Relaxed crystal structures

As4Se3S3 (P21/m), relaxed in r2SCAN+rVV10:
{"group": "P2_1/m", "cell": {"a": 11.296, "b": 3.628, "c": 11.501, "beta": 91.36}, "sites": [["As", "2e", 0.0311, 0.25, 0.3703], ["As", "2e", 0.4606, 0.25, 0.8715], ["As", "2e", 0.6781, 0.25, 0.552], ["As", "2e", 0.8256, 0.25, 0.048], ["Se", "2e", 0.4403, 0.25, 0.3642], ["Se", "2e", 0.6905, 0.25, 0.2092], ["Se", "2e", 0.823, 0.25, 0.7114], ["S", "2e", 0.063, 0.25, 0.8765], ["S", "2e", 0.1203, 0.25, 0.5461], ["S", "2e", 0.3828, 0.25, 0.049]]}

Sb4Te3Se3 (P21/m), relaxed in r2SCAN+rVV10:
{"group": "P2_1/m", "cell": {"a": 11.818, "b": 4.117, "c": 12.638, "beta": 88.28}, "sites": [["Sb", "2e", 0.0571, 0.25, 0.3583], ["Sb", "2e", 0.4567, 0.25, 0.8541], ["Sb", "2e", 0.661, 0.25, 0.5303], ["Sb", "2e", 0.8306, 0.25, 0.0363], ["Se", "2e", 0.4529, 0.25, 0.3771], ["Se", "2e", 0.6885, 0.25, 0.2084], ["Se", "2e", 0.7903, 0.25, 0.7015], ["Te", "2e", 0.0421, 0.25, 0.8599], ["Te", "2e", 0.1334, 0.25, 0.5675], ["Te", "2e", 0.36, 0.25, 0.0609]]}

As4Te3S3 (P21/m), relaxed in r2SCAN+rVV10:
{"group": "P2_1/m", "cell": {"a": 12.261, "b": 3.794, "c": 11.328, "beta": 97.15}, "sites": [["As", "2e", 0.0052, 0.25, 0.3643], ["As", "2e", 0.4552, 0.25, 0.8639], ["As", "2e", 0.7046, 0.25, 0.5605], ["As", "2e", 0.7889, 0.25, 0.0271], ["Te", "2e", 0.4139, 0.25, 0.3542], ["Te", "2e", 0.6994, 0.25, 0.2307], ["Te", "2e", 0.8663, 0.25, 0.7384], ["S", "2e", 0.0942, 0.25, 0.9292], ["S", "2e", 0.1161, 0.25, 0.5358], ["S", "2e", 0.3963, 0.25, 0.0438]]}
